Relaxed structures from a DFT study of the aqueous equilibrium C2H3N3 ⇌ C2H2N3⁻ + H⁺; ligand, in any protonation state: 1,2,4-triazole

They can include metastable forms and fragments. Learned potentials proposed many of the starting structures.

A dissolved species (2 C, 3 H and 3 N atoms, singlet), relaxed in B3LYP-D4 in a continuum of water:
8
pbc="F F F"
C -0.681 -1.052 0.048
N -0.893 0.015 0.868
C 0.032 0.885 0.48
N 0.754 0.355 -0.521
N 0.312 -0.887 -0.813
H -1.27 -1.969 0.085
H 0.212 1.882 0.884
H 1.533 0.772 -1.03

A dissolved species with 12 outer waters (2 C, 27 H, 3 N and 12 O atoms, singlet), relaxed in B3LYP-D4 in a continuum of water:
44
pbc="F F F"
C -1.611 0.354 2.907
N -2.249 1.548 2.976
C -1.995 2.111 1.793
N -1.244 1.29 1.054
N -0.987 0.16 1.752
H -1.604 -0.385 3.708
H -2.332 3.088 1.451
H -0.843 1.428 0.09
O -2.401 -0.655 -4.143
H -2.831 -0.511 -3.262
H -2.719 -1.52 -4.443
O 0.102 -0.593 -3.017
H -0.748 -0.683 -3.51
H 0.163 -1.377 -2.423
O -0.045 1.631 -1.38
H 0.894 1.631 -1.094
H -0.09 0.836 -1.968
O 3.565 -1.236 2.478
H 3.408 -0.921 3.381
H 4.07 -0.509 2.035
O 4.822 0.711 0.985
H 4.996 1.551 1.435
H 4.075 0.898 0.362
O 2.716 0.201 -3.287
H 3.258 -0.569 -3.518
H 1.783 -0.118 -3.332
O -2.073 -1.961 -0.003
H -1.282 -2.318 -0.466
H -1.691 -1.367 0.673
O 0.366 -2.614 -1.165
H 0.771 -3.482 -1.31
H 0.876 -2.18 -0.433
O 1.409 -1.082 0.787
H 2.102 -1.202 1.481
H 0.609 -0.716 1.23
O -3.382 -0.189 -1.628
H -3.053 0.684 -1.364
H -2.9 -0.827 -1.041
O 2.612 0.963 -0.621
H 2.162 0.21 -0.164
H 2.76 0.653 -1.546
O -3.665 2.566 5.153
H -3.186 2.199 4.363
H -4.589 2.302 5.025

A dissolved species with 12 outer waters (2 C, 27 H, 3 N and 12 O atoms, singlet), relaxed in B3LYP-D4 in a continuum of water:
44
pbc="F F F"
C -1.871 0.346 2.809
N -1.529 0.723 4.066
C -0.223 0.985 3.972
N 0.192 0.774 2.721
N -0.85 0.366 1.961
H -2.877 0.055 2.509
H 0.432 1.32 4.775
H 1.154 0.886 2.297
O 1.019 -0.371 -2.194
H 0.213 -0.051 -2.657
H 0.645 -0.792 -1.379
O -1.537 0.582 -2.747
H -1.429 1.173 -1.961
H -2.005 1.108 -3.435
O -2.486 -1.723 -1.632
H -2.449 -2.439 -2.283
H -2.225 -0.906 -2.129
O -2.884 2.036 -4.696
H -2.28 2.522 -5.28
H -3.383 1.457 -5.295
O 2.646 -2.485 -2.82
H 2.034 -1.712 -2.76
H 2.219 -3.1 -3.436
O -3.168 0.834 6.319
H -2.586 0.821 5.513
H -3.547 1.726 6.334
O 3.821 -1.39 1.188
H 4.036 -1.808 2.036
H 3.205 -2.026 0.735
O -0.975 2.066 -0.482
H -1.019 1.454 0.28
H -0.011 2.171 -0.642
O 1.787 1.931 -0.975
H 1.623 1.109 -1.507
H 2.312 2.518 -1.539
O 2.109 -3.058 -0.118
H 2.343 -2.959 -1.069
H 1.242 -2.599 -0.039
O 2.615 1.065 1.522
H 2.402 1.386 0.615
H 3.045 0.183 1.398
O -0.233 -1.567 -0.049
H -1.068 -1.727 -0.552
H -0.458 -0.885 0.624

A dissolved species with 12 outer waters (2 C, 27 H, 3 N and 12 O atoms, singlet), relaxed in B3LYP-D4 in a continuum of water:
44
pbc="F F F"
C 1.648 -1.095 -0.341
N 0.758 -0.083 -0.505
C 0.938 0.294 -1.772
N 1.891 -0.457 -2.333
N 2.354 -1.35 -1.433
H 1.779 -1.65 0.588
H 0.407 1.088 -2.297
H 2.272 -0.423 -3.311
O 6.492 -1.502 -2.737
H 5.761 -2.128 -2.495
H 7.238 -2.068 -2.987
O 2.904 -0.353 -4.886
H 3.887 -0.213 -4.868
H 2.772 -1.174 -5.384
O -2.954 0.02 4.49
H -3.565 0.792 4.49
H -2.054 0.413 4.407
O -4.444 -2.855 1.014
H -4.038 -1.995 1.286
H -3.788 -3.263 0.431
O -4.68 1.972 1.438
H -5.442 2.182 0.877
H -3.919 2.504 1.086
O 5.593 0.047 -4.788
H 5.953 -0.496 -4.04
H 5.809 0.965 -4.563
O 4.413 -3.123 -2.032
H 3.654 -2.514 -1.824
H 4.103 -3.669 -2.77
O -3.352 -0.455 1.801
H -3.228 -0.396 2.783
H -3.929 0.315 1.592
O -1.006 0.979 1.319
H -0.375 0.575 0.658
H -1.776 0.368 1.389
O -2.406 3.191 0.584
H -2.134 3.93 1.149
H -1.808 2.439 0.834
O -0.443 1.153 3.986
H -0.529 1.085 3.001
H 0.3 0.576 4.217
O -4.69 2.184 4.195
H -5.583 2.038 4.54
H -4.784 2.152 3.214

A dissolved species (2 C, 2 H and 3 N atoms, charge -1, singlet), relaxed in B3LYP-D4 in a continuum of water:
7
pbc="F F F"
C 1.058 0.013 -0.014
N 0.129 0.73 -0.688
C -1.019 0.209 -0.195
N -0.825 -0.753 0.711
N 0.536 -0.881 0.83
H 2.135 0.145 -0.14
H -2.015 0.536 -0.503

A dissolved species with 12 outer waters (2 C, 26 H, 3 N and 12 O atoms, charge -1, singlet), relaxed in B3LYP-D4 in a continuum of water:
43
pbc="F F F"
C 1.047 0.475 -1.248
N 0.301 1.257 -2.057
C -0.959 0.944 -1.688
N -1 0.035 -0.716
N 0.308 -0.272 -0.432
H 2.138 0.453 -1.251
H -1.854 1.384 -2.13
O 0.163 -3.091 -0.027
H 0.396 -2.136 -0.138
H -0.801 -3.086 -0.212
O -1.419 3.38 -5.285
H -0.538 3.277 -4.848
H -1.217 3.706 -6.174
O -2.69 -1.863 2.446
H -2.583 -0.887 2.345
H -2.765 -2.157 1.512
O -0.137 1.808 3.03
H 0.354 2.427 2.444
H 0.323 0.949 2.87
O -2.362 0.803 1.726
H -1.969 0.538 0.864
H -1.615 1.236 2.205
O 1.142 -0.496 2.224
H 0.789 -1.35 2.57
H 0.83 -0.47 1.281
O 3.32 1.116 1.762
H 2.65 0.447 2.034
H 3.859 1.269 2.553
O 1.562 -4.55 -1.906
H 1.818 -5.373 -1.464
H 1.057 -4.047 -1.222
O 1.548 3.186 1.244
H 1.919 4.028 1.547
H 2.258 2.518 1.41
O -2.503 -2.279 -0.325
H -3.176 -2.419 -1.008
H -2.097 -1.388 -0.514
O -0.121 -2.907 2.784
H -1.04 -2.546 2.771
H 0.039 -3.13 1.84
O 0.987 3.014 -4.001
H 1.276 3.825 -3.557
H 0.762 2.371 -3.256

A dissolved species with 12 outer waters (2 C, 26 H, 3 N and 12 O atoms, charge -1, singlet), relaxed in B3LYP-D4 in a continuum of water:
43
pbc="F F F"
C 0.844 1.738 -0.663
N -0.051 2.693 -1.017
C -1.092 2.437 -0.193
N -0.868 1.394 0.604
N 0.389 0.943 0.296
H 1.826 1.622 -1.12
H -2.023 3.005 -0.189
O -0.884 1.819 -3.664
H -0.562 2.242 -2.839
H -0.153 1.921 -4.293
O -1.238 -0.842 -2.798
H -1.82 -0.756 -2.006
H -1.093 0.079 -3.111
O -2.414 -2.417 1.491
H -1.552 -2.792 1.197
H -2.147 -1.663 2.064
O -2.174 1.213 5.102
H -2.915 0.707 5.467
H -1.9 0.71 4.297
O -1.393 -0.152 2.837
H -0.487 -0.502 2.915
H -1.334 0.472 2.059
O 0.931 -2.263 -1.879
H 0.178 -1.714 -2.213
H 0.63 -2.614 -1.01
O 1.283 -1.049 1.91
H 1.018 -0.311 1.278
H 2.252 -1.16 1.771
O -2.797 -0.543 -0.526
H -2.74 -1.299 0.107
H -2.246 0.143 -0.097
O 3.255 -0.95 -1.435
H 3.883 -1.308 -2.079
H 2.396 -1.418 -1.621
O 3.963 -1.308 1.179
H 3.759 -1.224 0.213
H 4.302 -2.209 1.288
O 0.147 -3.128 0.661
H 0.604 -2.402 1.177
H 0.537 -3.958 0.973
O 0.451 5.04 -2.418
H 0.277 4.204 -1.904
H 0.959 5.6 -1.813

A dissolved species with 12 outer waters (2 C, 26 H, 3 N and 12 O atoms, charge -1, singlet), relaxed in B3LYP-D4 in a continuum of water:
43
pbc="F F F"
C 0.087 2.643 0.337
N 0.208 3.126 -0.916
C 0.045 2.021 -1.676
N -0.16 0.925 -0.949
N -0.138 1.33 0.361
H 0.156 3.252 1.239
H 0.084 2.015 -2.766
O -1.953 -2.322 -3.702
H -1.599 -2.107 -2.803
H -1.354 -3 -4.046
O -0.914 -2.644 2.875
H -1.127 -2.552 3.815
H -0.316 -1.884 2.648
O -2.774 -1.955 0.886
H -2.836 -0.998 1.118
H -2.203 -2.314 1.6
O 3.061 0.06 3.261
H 2.963 -0.272 4.166
H 2.252 -0.256 2.789
O 0.814 -0.784 1.913
H 1.079 -1.416 1.203
H 0.427 -0.005 1.429
O 1.281 -2.716 -0.064
H 1.06 -3.495 0.497
H 0.439 -2.467 -0.521
O 0.439 -4.72 1.682
H -0.045 -4.061 2.235
H 1.14 -5.066 2.256
O 0.647 5.638 -1.836
H 0.505 4.711 -1.464
H 1.564 5.861 -1.618
O 0.324 5.301 -4.551
H 0.224 6.184 -4.936
H 0.452 5.461 -3.584
O -0.991 -1.693 -1.221
H -0.706 -0.735 -1.177
H -1.659 -1.801 -0.499
O -2.662 0.735 1.55
H -2.606 0.826 2.513
H -1.749 0.926 1.226
O 2.536 -0.458 -1.239
H 1.68 0.012 -1.221
H 2.324 -1.309 -0.809
